Relaxed surfaces of Y8N12C3 (P-31m)

Miller indices refer to the conventional cell with roughly a = 6.0 Å, c = 21.4 Å. A slab's termination, or an adsorbate's site, needn't be the most stable one. Unless it was free, the lattice is the bulk crystal's, which may come from another functional.

A (2-1-14) slab (18 C, 72 N and 48 Y atoms), relaxed in RPBE with the first 46 atoms held:
138
Lattice="10.6362 0 0 0 25.0109 0 0 0 22.8437" pbc="T T F"
N 1.786 2.464 10.345
N 5.318 2.476 10.325
N 8.85 2.464 10.345
Y 0 0.928 10.65
Y 3.542 0.931 10.645
Y 7.094 0.931 10.645
N 1.773 24.193 10.836
N 5.318 24.19 10.834
N 8.863 24.193 10.836
C 1.682 3.619 10.927
C 8.955 3.619 10.927
Y 0 22.453 11.031
Y 3.547 22.454 11.03
Y 7.09 22.454 11.03
C 5.318 3.542 11.064
N 5.318 8.443 11.083
N 1.773 20.717 11.226
N 5.318 20.717 11.226
N 8.864 20.717 11.226
N 1.566 4.681 11.449
N 9.07 4.681 11.449
Y 0 6.475 11.422
N 1.566 8.268 11.395
N 9.07 8.268 11.395
Y 0 18.98 11.422
Y 3.545 18.98 11.422
Y 7.091 18.98 11.422
N 1.773 17.243 11.618
N 5.318 17.243 11.618
N 8.864 17.243 11.618
N 5.318 4.506 11.761
C 5.318 9.407 11.779
Y 0 15.507 11.812
Y 3.547 15.506 11.814
Y 7.09 15.506 11.814
C 1.682 9.33 11.917
C 8.955 9.33 11.917
N 1.773 13.767 12.008
N 5.318 13.77 12.009
N 8.863 13.767 12.008
Y 0 12.021 12.194
Y 3.542 12.018 12.199
Y 7.094 12.018 12.199
N 1.786 10.485 12.499
N 5.318 10.474 12.519
N 8.85 10.485 12.499
N 0 12.601 7.53
N 3.551 3.838 7.617
N 7.085 3.838 7.617
N 0 3.836 7.781
C 3.691 5.091 7.844
C 6.945 5.091 7.844
Y 1.772 2.421 8.016
Y 5.318 2.39 8.001
Y 8.864 2.421 8.016
N 3.847 6.262 8.084
N 6.79 6.262 8.084
N 0 0.605 8.295
N 3.561 0.615 8.351
N 7.075 0.615 8.351
C 0 4.958 8.419
Y 1.764 23.947 8.479
Y 5.318 23.932 8.471
Y 8.872 23.947 8.479
N 3.814 9.799 8.6
N 6.822 9.799 8.6
C 0 12.084 8.638
N 0 22.167 8.682
N 3.551 22.17 8.692
N 7.085 22.17 8.692
Y 5.318 7.936 8.813
Y 1.771 20.489 8.851
Y 5.318 20.482 8.851
Y 8.865 20.489 8.851
N 0 5.967 9.068
C 3.671 10.885 9.086
C 6.966 10.885 9.086
N 0 18.731 9.073
N 3.553 18.717 9.071
N 7.083 18.717 9.071
Y 1.759 17.06 9.241
Y 5.318 17.06 9.234
Y 8.877 17.06 9.241
N 3.54 15.277 9.443
N 7.097 15.277 9.443
Y 1.775 13.689 9.478
Y 8.862 13.689 9.478
N 0 15.349 9.475
N 3.546 12.059 9.616
N 7.09 12.059 9.616
Y 5.318 13.671 9.574
N 0 11.913 9.897
N 0 1.036 12.947
N 3.546 0.89 13.228
N 7.09 0.89 13.228
Y 5.318 24.289 13.27
N 0 22.611 13.369
N 3.54 22.683 13.401
N 7.097 22.683 13.401
Y 1.775 24.271 13.366
Y 8.862 24.271 13.366
Y 1.759 20.9 13.603
Y 5.318 20.9 13.61
Y 8.877 20.9 13.603
C 3.671 2.064 13.758
C 6.966 2.064 13.758
N 0 6.982 13.776
N 0 19.229 13.771
N 3.553 19.243 13.772
N 7.083 19.243 13.772
Y 5.318 5.013 14.031
Y 1.771 17.471 13.993
Y 5.318 17.478 13.993
Y 8.865 17.471 13.993
C 0 0.865 14.205
N 3.814 3.151 14.244
N 6.822 3.151 14.244
N 0 15.793 14.161
N 3.551 15.79 14.152
N 7.085 15.79 14.152
C 0 7.991 14.425
Y 1.764 14.013 14.365
Y 5.318 14.028 14.372
Y 8.872 14.013 14.365
N 0 12.345 14.549
N 3.561 12.334 14.492
N 7.075 12.334 14.492
N 3.847 6.687 14.76
N 6.79 6.687 14.76
Y 1.772 10.528 14.828
Y 8.864 10.528 14.828
Y 5.318 10.56 14.843
C 3.691 7.858 15
C 6.945 7.858 15
N 0 9.113 15.063
N 3.551 9.112 15.226
N 7.085 9.112 15.226
N 0 0.348 15.313

A (2-1-14) slab (18 C, 72 N and 48 Y atoms), relaxed in RPBE with the first 76 atoms held:
138
Lattice="10.6362 0 0 0 25.0109 0 0 0 22.8437" pbc="T T F"
N 0 12.601 6.28
N 3.551 3.838 6.367
N 7.085 3.838 6.367
N 0 3.836 6.531
C 3.691 5.091 6.594
C 6.945 5.091 6.594
Y 1.772 2.421 6.766
Y 5.318 2.39 6.751
Y 8.864 2.421 6.766
N 3.847 6.262 6.834
N 6.79 6.262 6.834
N 0 0.605 7.045
N 3.561 0.615 7.101
N 7.075 0.615 7.101
C 0 4.958 7.169
Y 1.764 23.947 7.229
Y 5.318 23.932 7.221
Y 8.872 23.947 7.229
N 3.814 9.799 7.35
N 6.822 9.799 7.35
C 0 12.084 7.388
N 0 22.167 7.432
N 3.551 22.17 7.442
N 7.085 22.17 7.442
Y 5.318 7.936 7.563
Y 1.771 20.489 7.601
Y 5.318 20.482 7.601
Y 8.865 20.489 7.601
N 0 5.967 7.818
C 3.671 10.885 7.836
C 6.966 10.885 7.836
N 0 18.731 7.823
N 3.553 18.717 7.821
N 7.083 18.717 7.821
Y 1.759 17.06 7.991
Y 5.318 17.06 7.984
Y 8.877 17.06 7.991
Y 1.775 13.689 8.228
Y 8.862 13.689 8.228
N 0 15.349 8.225
N 3.54 15.277 8.193
N 7.097 15.277 8.193
Y 5.318 13.671 8.324
N 3.546 12.059 8.366
N 7.09 12.059 8.366
N 0 11.913 8.647
N 1.786 2.464 9.095
N 5.318 2.476 9.075
N 8.85 2.464 9.095
Y 0 0.928 9.4
Y 3.542 0.931 9.395
Y 7.094 0.931 9.395
N 1.773 24.193 9.586
N 5.318 24.19 9.584
N 8.863 24.193 9.586
C 1.682 3.619 9.677
C 8.955 3.619 9.677
C 5.318 3.542 9.814
N 5.318 8.443 9.833
Y 0 22.453 9.781
Y 3.547 22.454 9.78
Y 7.09 22.454 9.78
N 1.773 20.717 9.976
N 5.318 20.717 9.976
N 8.864 20.717 9.976
N 1.566 8.268 10.145
N 9.07 8.268 10.145
N 1.566 4.681 10.199
N 9.07 4.681 10.199
Y 0 6.475 10.172
Y 0 18.98 10.172
Y 3.545 18.98 10.172
Y 7.091 18.98 10.172
N 1.773 17.243 10.368
N 5.318 17.243 10.368
N 8.864 17.243 10.368
N 5.318 4.517 10.505
C 5.318 9.41 10.529
Y 0 15.51 10.546
Y 3.533 15.528 10.547
Y 7.103 15.528 10.547
C 1.694 9.324 10.672
C 8.942 9.324 10.672
N 1.782 13.752 10.696
N 5.318 13.757 10.664
N 8.854 13.752 10.696
Y 0 12.007 10.89
Y 3.523 12.027 10.866
Y 7.113 12.027 10.866
N 5.318 10.471 11.249
N 1.813 10.473 11.255
N 8.823 10.473 11.255
N 0 1.038 11.696
N 3.546 0.89 11.977
N 7.09 0.89 11.977
Y 5.318 24.287 12.021
N 0 22.61 12.119
Y 1.775 24.268 12.119
Y 8.861 24.268 12.119
N 3.54 22.683 12.15
N 7.097 22.683 12.15
Y 1.76 20.897 12.354
Y 5.318 20.896 12.361
Y 8.876 20.897 12.354
C 3.671 2.066 12.503
C 6.966 2.066 12.503
N 0 6.993 12.526
N 0 19.226 12.52
N 3.553 19.241 12.521
N 7.083 19.241 12.521
Y 1.769 17.464 12.743
Y 5.318 17.47 12.741
Y 8.867 17.464 12.743
Y 5.318 5.02 12.776
N 0 15.789 12.889
N 3.549 15.788 12.88
N 7.088 15.788 12.88
C 0 0.865 12.953
N 3.814 3.154 12.986
N 6.822 3.154 12.986
Y 1.768 13.998 13.082
Y 5.318 14.012 13.068
Y 8.868 13.998 13.082
C 0 8.004 13.172
N 3.56 12.351 13.198
N 7.076 12.351 13.198
N 0 12.352 13.262
N 3.849 6.698 13.504
N 6.788 6.698 13.504
Y 5.318 10.573 13.549
Y 1.778 10.537 13.562
Y 8.858 10.537 13.562
C 3.695 7.869 13.743
C 6.941 7.869 13.743
N 0 9.128 13.809
N 3.556 9.123 13.968
N 7.08 9.123 13.968
N 0 0.345 14.06

A (2-1-14) slab with C added as an adsorbate (19 C, 72 N and 48 Y atoms), relaxed in RPBE with the first 76 atoms held:
139
Lattice="10.6362 0 0 0 25.0109 0 0 0 22.8437" pbc="T T F"
N 0 12.601 6.28
N 3.551 3.838 6.367
N 7.085 3.838 6.367
N 0 3.836 6.531
C 3.691 5.091 6.594
C 6.945 5.091 6.594
Y 1.772 2.421 6.766
Y 5.318 2.39 6.751
Y 8.864 2.421 6.766
N 3.847 6.262 6.834
N 6.79 6.262 6.834
N 0 0.605 7.045
N 3.561 0.615 7.101
N 7.075 0.615 7.101
C 0 4.958 7.169
Y 1.764 23.947 7.229
Y 5.318 23.932 7.221
Y 8.872 23.947 7.229
N 3.814 9.799 7.35
N 6.822 9.799 7.35
C 0 12.084 7.388
N 0 22.167 7.432
N 3.551 22.17 7.442
N 7.085 22.17 7.442
Y 5.318 7.936 7.563
Y 1.771 20.489 7.601
Y 5.318 20.482 7.601
Y 8.865 20.489 7.601
N 0 5.967 7.818
C 3.671 10.885 7.836
C 6.966 10.885 7.836
N 0 18.731 7.823
N 3.553 18.717 7.821
N 7.083 18.717 7.821
Y 1.759 17.06 7.991
Y 5.318 17.06 7.984
Y 8.877 17.06 7.991
Y 1.775 13.689 8.228
Y 8.862 13.689 8.228
N 0 15.349 8.225
N 3.54 15.277 8.193
N 7.097 15.277 8.193
Y 5.318 13.671 8.324
N 3.546 12.059 8.366
N 7.09 12.059 8.366
N 0 11.913 8.647
N 1.786 2.464 9.095
N 5.318 2.476 9.075
N 8.85 2.464 9.095
Y 0 0.928 9.4
Y 3.542 0.931 9.395
Y 7.094 0.931 9.395
N 1.773 24.193 9.586
N 5.318 24.19 9.584
N 8.863 24.193 9.586
C 1.682 3.619 9.677
C 8.955 3.619 9.677
C 5.318 3.542 9.814
N 5.318 8.443 9.833
Y 0 22.453 9.781
Y 3.547 22.454 9.78
Y 7.09 22.454 9.78
N 1.773 20.717 9.976
N 5.318 20.717 9.976
N 8.864 20.717 9.976
N 1.566 8.268 10.145
N 9.07 8.268 10.145
N 1.566 4.681 10.199
N 9.07 4.681 10.199
Y 0 6.475 10.172
Y 0 18.98 10.172
Y 3.545 18.98 10.172
Y 7.091 18.98 10.172
N 1.773 17.243 10.368
N 5.318 17.243 10.368
N 8.864 17.243 10.368
N 5.315 4.491 10.544
C 5.33 9.406 10.538
Y 0.002 15.515 10.544
Y 3.535 15.532 10.544
Y 7.105 15.534 10.543
C 1.702 9.324 10.67
C 8.952 9.323 10.679
N 1.787 13.75 10.698
N 5.323 13.758 10.661
N 8.862 13.755 10.693
Y 0.015 12.014 10.887
Y 3.538 12.03 10.866
Y 7.129 12.033 10.866
N 1.832 10.473 11.252
N 5.342 10.463 11.262
N 8.837 10.471 11.266
N 10.515 1.006 11.728
N 3.468 0.902 11.794
N 7.126 0.893 11.929
Y 8.856 24.281 12.047
N 0.008 22.621 12.125
Y 1.778 24.212 12.118
Y 5.304 24.295 12.099
N 3.542 22.612 12.179
N 7.117 22.659 12.153
C 7.027 2.082 12.42
Y 1.773 20.883 12.36
Y 5.312 20.907 12.357
Y 8.865 20.909 12.355
N 0.032 6.989 12.528
N 0.002 19.212 12.522
N 3.552 19.214 12.52
N 7.093 19.223 12.523
Y 1.771 17.467 12.743
Y 5.319 17.483 12.739
Y 8.867 17.48 12.743
Y 5.635 5.216 12.768
C 0.234 0.923 12.946
C 4.018 1.187 12.93
N 6.919 3.195 12.856
N 0.002 15.777 12.889
N 3.548 15.777 12.879
N 7.09 15.78 12.878
Y 1.779 14.009 13.081
Y 5.328 14.036 13.063
Y 8.874 14.024 13.078
C 0.028 8.006 13.166
N 3.571 12.349 13.2
N 7.079 12.365 13.193
N 0.001 12.348 13.269
N 4.069 6.806 13.356
C 3.888 2.494 13.539
N 7.055 6.775 13.568
Y 1.812 10.546 13.558
Y 5.356 10.633 13.561
Y 8.921 10.591 13.572
C 3.823 7.943 13.675
C 7.09 7.957 13.831
N 0.021 9.133 13.793
N 4.178 3.559 13.942
N 0.71 0.536 14.004
N 3.592 9.161 13.98
N 7.12 9.201 14.079

A (2-1-14) slab with C added as an adsorbate (19 C, 72 N and 48 Y atoms, net moment 0.9 μB), relaxed in RPBE with the first 76 atoms held:
139
Lattice="10.6362 0 0 0 25.0109 0 0 0 22.8437" pbc="T T F"
N 0 12.601 6.28
N 3.551 3.838 6.367
N 7.085 3.838 6.367
N 0 3.836 6.531
C 3.691 5.091 6.594
C 6.945 5.091 6.594
Y 1.772 2.421 6.766
Y 5.318 2.39 6.751
Y 8.864 2.421 6.766
N 3.847 6.262 6.834
N 6.79 6.262 6.834
N 0 0.605 7.045
N 3.561 0.615 7.101
N 7.075 0.615 7.101
C 0 4.958 7.169
Y 1.764 23.947 7.229
Y 5.318 23.932 7.221
Y 8.872 23.947 7.229
N 3.814 9.799 7.35
N 6.822 9.799 7.35
C 0 12.084 7.388
N 0 22.167 7.432
N 3.551 22.17 7.442
N 7.085 22.17 7.442
Y 5.318 7.936 7.563
Y 1.771 20.489 7.601
Y 5.318 20.482 7.601
Y 8.865 20.489 7.601
N 0 5.967 7.818
C 3.671 10.885 7.836
C 6.966 10.885 7.836
N 0 18.731 7.823
N 3.553 18.717 7.821
N 7.083 18.717 7.821
Y 1.759 17.06 7.991
Y 5.318 17.06 7.984
Y 8.877 17.06 7.991
Y 1.775 13.689 8.228
Y 8.862 13.689 8.228
N 0 15.349 8.225
N 3.54 15.277 8.193
N 7.097 15.277 8.193
Y 5.318 13.671 8.324
N 3.546 12.059 8.366
N 7.09 12.059 8.366
N 0 11.913 8.647
N 1.786 2.464 9.095
N 5.318 2.476 9.075
N 8.85 2.464 9.095
Y 0 0.928 9.4
Y 3.542 0.931 9.395
Y 7.094 0.931 9.395
N 1.773 24.193 9.586
N 5.318 24.19 9.584
N 8.863 24.193 9.586
C 1.682 3.619 9.677
C 8.955 3.619 9.677
C 5.318 3.542 9.814
N 5.318 8.443 9.833
Y 0 22.453 9.781
Y 3.547 22.454 9.78
Y 7.09 22.454 9.78
N 1.773 20.717 9.976
N 5.318 20.717 9.976
N 8.864 20.717 9.976
N 1.566 8.268 10.145
N 9.07 8.268 10.145
N 1.566 4.681 10.199
N 9.07 4.681 10.199
Y 0 6.475 10.172
Y 0 18.98 10.172
Y 3.545 18.98 10.172
Y 7.091 18.98 10.172
N 1.773 17.243 10.368
N 5.318 17.243 10.368
N 8.864 17.243 10.368
Y 0 15.532 10.535
Y 3.533 15.551 10.526
Y 7.103 15.551 10.526
N 5.321 4.484 10.557
C 5.318 9.367 10.595
C 1.697 9.311 10.704
C 8.939 9.311 10.705
N 1.777 13.732 10.704
N 5.318 13.746 10.654
N 8.859 13.732 10.704
Y 0 12.029 10.878
Y 3.527 12.039 10.871
Y 7.109 12.039 10.871
N 1.829 10.449 11.307
N 8.807 10.449 11.307
N 5.318 10.39 11.375
N 10.526 1.028 11.72
N 3.551 0.859 11.929
N 7.088 0.855 11.963
Y 5.325 24.223 12.007
N 10.623 22.622 12.126
N 7.095 22.676 12.144
Y 1.779 24.219 12.14
Y 8.892 24.24 12.056
N 3.552 22.666 12.164
Y 1.764 20.877 12.343
Y 5.317 20.887 12.346
Y 8.872 20.893 12.34
N -0.001 7.01 12.546
N 0.002 19.219 12.523
N 3.549 19.226 12.524
N 7.085 19.226 12.525
C 3.613 1.953 12.569
C 7.053 1.959 12.587
Y 1.77 17.489 12.729
Y 5.319 17.505 12.724
Y 8.865 17.494 12.729
Y 5.337 4.47 12.858
N 0 15.765 12.888
N 3.539 15.78 12.873
N 7.097 15.78 12.873
C 0.168 0.894 12.953
Y 5.318 14.117 13.03
Y 1.783 14.077 13.06
Y 8.854 14.079 13.06
N 3.69 2.992 13.182
N 7.004 3.006 13.191
C 0 8.035 13.176
N 3.583 12.388 13.195
N 7.053 12.389 13.195
N 0.001 12.316 13.313
Y 1.714 10.684 13.603
Y 8.923 10.685 13.603
Y 5.318 10.861 13.629
N 0 9.164 13.796
N 0.545 0.448 14.028
C 5.319 6.436 14.213
N 4.139 7.138 14.424
N 6.5 7.14 14.42
C 3.865 8.342 14.57
C 6.773 8.344 14.569
N 3.515 9.522 14.65
N 7.122 9.524 14.652

A (2-1-14) slab with C added as an adsorbate (19 C, 72 N and 48 Y atoms), relaxed in RPBE with the first 76 atoms held:
139
Lattice="10.6362 0 0 0 25.0109 0 0 0 22.8437" pbc="T T F"
N 0 12.601 6.28
N 3.551 3.838 6.367
N 7.085 3.838 6.367
N 0 3.836 6.531
C 3.691 5.091 6.594
C 6.945 5.091 6.594
Y 1.772 2.421 6.766
Y 5.318 2.39 6.751
Y 8.864 2.421 6.766
N 3.847 6.262 6.834
N 6.79 6.262 6.834
N 0 0.605 7.045
N 3.561 0.615 7.101
N 7.075 0.615 7.101
C 0 4.958 7.169
Y 1.764 23.947 7.229
Y 5.318 23.932 7.221
Y 8.872 23.947 7.229
N 3.814 9.799 7.35
N 6.822 9.799 7.35
C 0 12.084 7.388
N 0 22.167 7.432
N 3.551 22.17 7.442
N 7.085 22.17 7.442
Y 5.318 7.936 7.563
Y 1.771 20.489 7.601
Y 5.318 20.482 7.601
Y 8.865 20.489 7.601
N 0 5.967 7.818
C 3.671 10.885 7.836
C 6.966 10.885 7.836
N 0 18.731 7.823
N 3.553 18.717 7.821
N 7.083 18.717 7.821
Y 1.759 17.06 7.991
Y 5.318 17.06 7.984
Y 8.877 17.06 7.991
Y 1.775 13.689 8.228
Y 8.862 13.689 8.228
N 0 15.349 8.225
N 3.54 15.277 8.193
N 7.097 15.277 8.193
Y 5.318 13.671 8.324
N 3.546 12.059 8.366
N 7.09 12.059 8.366
N 0 11.913 8.647
N 1.786 2.464 9.095
N 5.318 2.476 9.075
N 8.85 2.464 9.095
Y 0 0.928 9.4
Y 3.542 0.931 9.395
Y 7.094 0.931 9.395
N 1.773 24.193 9.586
N 5.318 24.19 9.584
N 8.863 24.193 9.586
C 1.682 3.619 9.677
C 8.955 3.619 9.677
C 5.318 3.542 9.814
N 5.318 8.443 9.833
Y 0 22.453 9.781
Y 3.547 22.454 9.78
Y 7.09 22.454 9.78
N 1.773 20.717 9.976
N 5.318 20.717 9.976
N 8.864 20.717 9.976
N 1.566 8.268 10.145
N 9.07 8.268 10.145
N 1.566 4.681 10.199
N 9.07 4.681 10.199
Y 0 6.475 10.172
Y 0 18.98 10.172
Y 3.545 18.98 10.172
Y 7.091 18.98 10.172
N 1.773 17.243 10.368
N 5.318 17.243 10.368
N 8.864 17.243 10.368
N 5.298 4.503 10.529
C 5.289 9.441 10.476
Y 7.115 15.584 10.527
Y 10.635 15.563 10.515
Y 3.529 15.552 10.551
C 1.712 9.291 10.741
C 8.876 9.305 10.698
N 1.802 13.699 10.74
N 5.297 13.701 10.705
N 8.84 13.706 10.725
Y 3.526 12.051 10.764
Y 7.088 12.079 10.789
Y 10.624 12.011 10.927
N 5.256 10.488 11.203
N 8.693 10.442 11.299
N 1.83 10.417 11.387
N 0.097 1.023 11.716
N 7.083 0.851 11.925
N 3.541 0.866 11.979
Y 5.306 24.258 12.006
N 0.009 22.605 12.133
N 3.536 22.661 12.148
Y 8.839 24.245 12.135
Y 1.753 24.26 12.058
N 7.081 22.652 12.166
Y 1.765 20.922 12.332
Y 5.324 20.918 12.337
Y 8.877 20.901 12.335
C 3.568 2.016 12.547
C 6.878 1.972 12.519
N 0.006 19.188 12.542
N 3.543 19.191 12.544
N 7.086 19.203 12.543
N 10.547 6.954 12.558
Y 8.858 17.524 12.734
Y 1.779 17.557 12.724
Y 5.337 17.562 12.721
Y 5.175 4.803 12.815
N 0.026 15.728 12.919
N 3.559 15.682 12.94
N 7.115 15.798 12.894
C 10.479 0.891 12.956
N 6.657 3.014 13.07
N 3.611 3.092 13.084
Y 8.905 14.084 13.067
Y 1.631 14.183 13.089
Y 5.383 14.227 13.095
C 10.4 7.941 13.218
N 0.133 12.353 13.312
Y 5.072 9.668 13.42
N 7.207 12.564 13.371
N 3.779 6.623 13.539
Y 8.431 10.422 13.608
N 6.813 6.196 13.671
Y 1.349 10.376 13.675
C 6.166 11.726 13.667
N 4.826 11.968 13.666
C 6.964 7.383 13.781
C 3.353 7.692 13.907
N 7.054 8.651 13.887
N 10.264 9.052 13.867
N 10.129 0.442 14.037
N 3.038 8.89 14.234

A (2-1-14) slab with C added as an adsorbate (19 C, 72 N and 48 Y atoms), relaxed in RPBE with the first 76 atoms held:
139
Lattice="10.6362 0 0 0 25.0109 0 0 0 22.8437" pbc="T T F"
N 0 12.601 6.28
N 3.551 3.838 6.367
N 7.085 3.838 6.367
N 0 3.836 6.531
C 3.691 5.091 6.594
C 6.945 5.091 6.594
Y 1.772 2.421 6.766
Y 5.318 2.39 6.751
Y 8.864 2.421 6.766
N 3.847 6.262 6.834
N 6.79 6.262 6.834
N 0 0.605 7.045
N 3.561 0.615 7.101
N 7.075 0.615 7.101
C 0 4.958 7.169
Y 1.764 23.947 7.229
Y 5.318 23.932 7.221
Y 8.872 23.947 7.229
N 3.814 9.799 7.35
N 6.822 9.799 7.35
C 0 12.084 7.388
N 0 22.167 7.432
N 3.551 22.17 7.442
N 7.085 22.17 7.442
Y 5.318 7.936 7.563
Y 1.771 20.489 7.601
Y 5.318 20.482 7.601
Y 8.865 20.489 7.601
N 0 5.967 7.818
C 3.671 10.885 7.836
C 6.966 10.885 7.836
N 0 18.731 7.823
N 3.553 18.717 7.821
N 7.083 18.717 7.821
Y 1.759 17.06 7.991
Y 5.318 17.06 7.984
Y 8.877 17.06 7.991
Y 1.775 13.689 8.228
Y 8.862 13.689 8.228
N 0 15.349 8.225
N 3.54 15.277 8.193
N 7.097 15.277 8.193
Y 5.318 13.671 8.324
N 3.546 12.059 8.366
N 7.09 12.059 8.366
N 0 11.913 8.647
N 1.786 2.464 9.095
N 5.318 2.476 9.075
N 8.85 2.464 9.095
Y 0 0.928 9.4
Y 3.542 0.931 9.395
Y 7.094 0.931 9.395
N 1.773 24.193 9.586
N 5.318 24.19 9.584
N 8.863 24.193 9.586
C 1.682 3.619 9.677
C 8.955 3.619 9.677
C 5.318 3.542 9.814
N 5.318 8.443 9.833
Y 0 22.453 9.781
Y 3.547 22.454 9.78
Y 7.09 22.454 9.78
N 1.773 20.717 9.976
N 5.318 20.717 9.976
N 8.864 20.717 9.976
N 1.566 8.268 10.145
N 9.07 8.268 10.145
N 1.566 4.681 10.199
N 9.07 4.681 10.199
Y 0 6.475 10.172
Y 0 18.98 10.172
Y 3.545 18.98 10.172
Y 7.091 18.98 10.172
N 1.773 17.243 10.368
N 5.318 17.243 10.368
N 8.864 17.243 10.368
N 5.319 4.519 10.502
C 5.318 9.409 10.531
Y 0 15.509 10.545
Y 3.533 15.528 10.546
Y 7.103 15.528 10.546
C 1.694 9.324 10.672
C 8.943 9.324 10.672
N 1.781 13.752 10.696
N 5.318 13.756 10.665
N 8.855 13.752 10.696
Y 0 12.007 10.89
Y 3.523 12.026 10.866
Y 7.114 12.026 10.866
N 1.815 10.472 11.257
N 5.319 10.469 11.251
N 8.822 10.472 11.257
N 10.632 1.044 11.858
N 3.533 0.884 11.987
N 7.104 0.883 11.978
Y 5.319 24.292 12.02
N 0.013 22.587 12.085
N 3.534 22.696 12.168
N 7.1 22.692 12.167
Y 1.8 24.23 12.247
Y 8.829 24.234 12.292
Y 1.749 20.887 12.351
Y 5.319 20.89 12.368
Y 8.885 20.885 12.352
C 0.037 2.048 12.513
C 3.672 2.062 12.509
C 6.972 2.06 12.501
N 0.002 7.002 12.519
N 0.001 19.225 12.519
N 3.56 19.244 12.52
N 7.084 19.245 12.519
Y 1.768 17.459 12.744
Y 5.317 17.468 12.74
Y 8.866 17.459 12.744
Y 5.323 5.021 12.776
N 0.002 15.793 12.889
N 3.55 15.791 12.879
N 7.09 15.791 12.879
N 3.829 3.15 12.985
N 6.819 3.15 12.975
Y 1.768 13.997 13.082
Y 5.318 14.01 13.068
Y 8.867 13.997 13.082
C 0.002 8.01 13.168
N 3.561 12.352 13.198
N 7.077 12.352 13.198
N 0.001 12.358 13.262
N 3.853 6.7 13.5
N 6.792 6.7 13.501
Y 1.78 10.537 13.565
Y 8.858 10.538 13.565
Y 5.319 10.572 13.552
C 3.698 7.871 13.741
C 6.944 7.871 13.742
N 0.001 9.132 13.808
N 3.557 9.125 13.967
N 7.082 9.125 13.968
C 0.266 24.364 14.409
N 9.737 24.42 14.606

A (2-1-14) slab (18 C, 72 N and 48 Y atoms), relaxed in RPBE with the first 76 atoms held:
138
Lattice="10.6362 0 0 0 25.0109 0 0 0 22.8437" pbc="T T F"
N 0 12.601 6.28
N 3.551 3.838 6.367
N 7.085 3.838 6.367
N 0 3.836 6.531
C 3.691 5.091 6.594
C 6.945 5.091 6.594
Y 1.772 2.421 6.766
Y 5.318 2.39 6.751
Y 8.864 2.421 6.766
N 3.847 6.262 6.834
N 6.79 6.262 6.834
N 0 0.605 7.045
N 3.561 0.615 7.101
N 7.075 0.615 7.101
C 0 4.958 7.169
Y 1.764 23.947 7.229
Y 5.318 23.932 7.221
Y 8.872 23.947 7.229
N 3.814 9.799 7.35
N 6.822 9.799 7.35
C 0 12.084 7.388
N 0 22.167 7.432
N 3.551 22.17 7.442
N 7.085 22.17 7.442
Y 5.318 7.936 7.563
Y 1.771 20.489 7.601
Y 5.318 20.482 7.601
Y 8.865 20.489 7.601
N 0 5.967 7.818
C 3.671 10.885 7.836
C 6.966 10.885 7.836
N 0 18.731 7.823
N 3.553 18.717 7.821
N 7.083 18.717 7.821
Y 1.759 17.06 7.991
Y 5.318 17.06 7.984
Y 8.877 17.06 7.991
Y 1.775 13.689 8.228
Y 8.862 13.689 8.228
N 0 15.349 8.225
N 3.54 15.277 8.193
N 7.097 15.277 8.193
Y 5.318 13.671 8.324
N 3.546 12.059 8.366
N 7.09 12.059 8.366
N 0 11.913 8.647
N 1.786 2.464 9.095
N 5.318 2.476 9.075
N 8.85 2.464 9.095
Y 0 0.928 9.4
Y 3.542 0.931 9.395
Y 7.094 0.931 9.395
N 1.773 24.193 9.586
N 5.318 24.19 9.584
N 8.863 24.193 9.586
C 1.682 3.619 9.677
C 8.955 3.619 9.677
C 5.318 3.542 9.814
N 5.318 8.443 9.833
Y 0 22.453 9.781
Y 3.547 22.454 9.78
Y 7.09 22.454 9.78
N 1.773 20.717 9.976
N 5.318 20.717 9.976
N 8.864 20.717 9.976
N 1.566 8.268 10.145
N 9.07 8.268 10.145
N 1.566 4.681 10.199
N 9.07 4.681 10.199
Y 0 6.475 10.172
Y 0 18.98 10.172
Y 3.545 18.98 10.172
Y 7.091 18.98 10.172
N 1.773 17.243 10.368
N 5.318 17.243 10.368
N 8.864 17.243 10.368
N 5.321 4.523 10.498
C 5.319 9.41 10.53
Y 0 15.511 10.546
Y 3.533 15.528 10.546
Y 7.103 15.529 10.546
C 1.694 9.324 10.673
C 8.944 9.325 10.671
N 1.782 13.753 10.696
N 5.318 13.757 10.664
N 8.855 13.754 10.696
Y 0.002 12.008 10.89
Y 3.524 12.026 10.866
Y 7.115 12.028 10.866
N 5.32 10.47 11.25
N 1.816 10.472 11.257
N 8.823 10.473 11.256
N 10.549 1.026 11.711
N 3.556 0.895 11.956
N 7.09 0.893 11.982
Y 5.327 24.287 12.021
N 10.625 22.617 12.125
N 7.098 22.686 12.14
Y 1.8 24.264 12.147
Y 8.869 24.28 12.074
N 3.55 22.678 12.157
Y 1.76 20.893 12.356
Y 5.316 20.898 12.36
Y 8.876 20.905 12.354
C 3.695 2.062 12.496
C 6.981 2.075 12.497
N 10.633 6.999 12.525
N 0.003 19.23 12.519
N 3.551 19.244 12.52
N 7.085 19.243 12.521
Y 1.768 17.464 12.744
Y 5.318 17.471 12.741
Y 8.865 17.468 12.744
Y 5.33 5.024 12.769
N 0.001 15.793 12.889
N 3.55 15.792 12.879
N 7.089 15.792 12.879
C 0.143 0.898 12.955
N 3.854 3.143 12.992
N 6.851 3.169 12.971
Y 1.768 13.999 13.082
Y 5.318 14.012 13.067
Y 8.868 14.002 13.081
C -0.001 8.009 13.172
N 3.561 12.352 13.198
N 7.077 12.354 13.197
N 0.001 12.359 13.262
N 3.858 6.7 13.495
N 6.799 6.703 13.511
Y 1.783 10.538 13.565
Y 8.861 10.542 13.563
Y 5.322 10.574 13.55
C 3.703 7.87 13.738
C 6.949 7.875 13.749
N 0.002 9.132 13.808
N 0.468 0.445 14.043
N 3.56 9.123 13.966
N 7.085 9.13 13.972
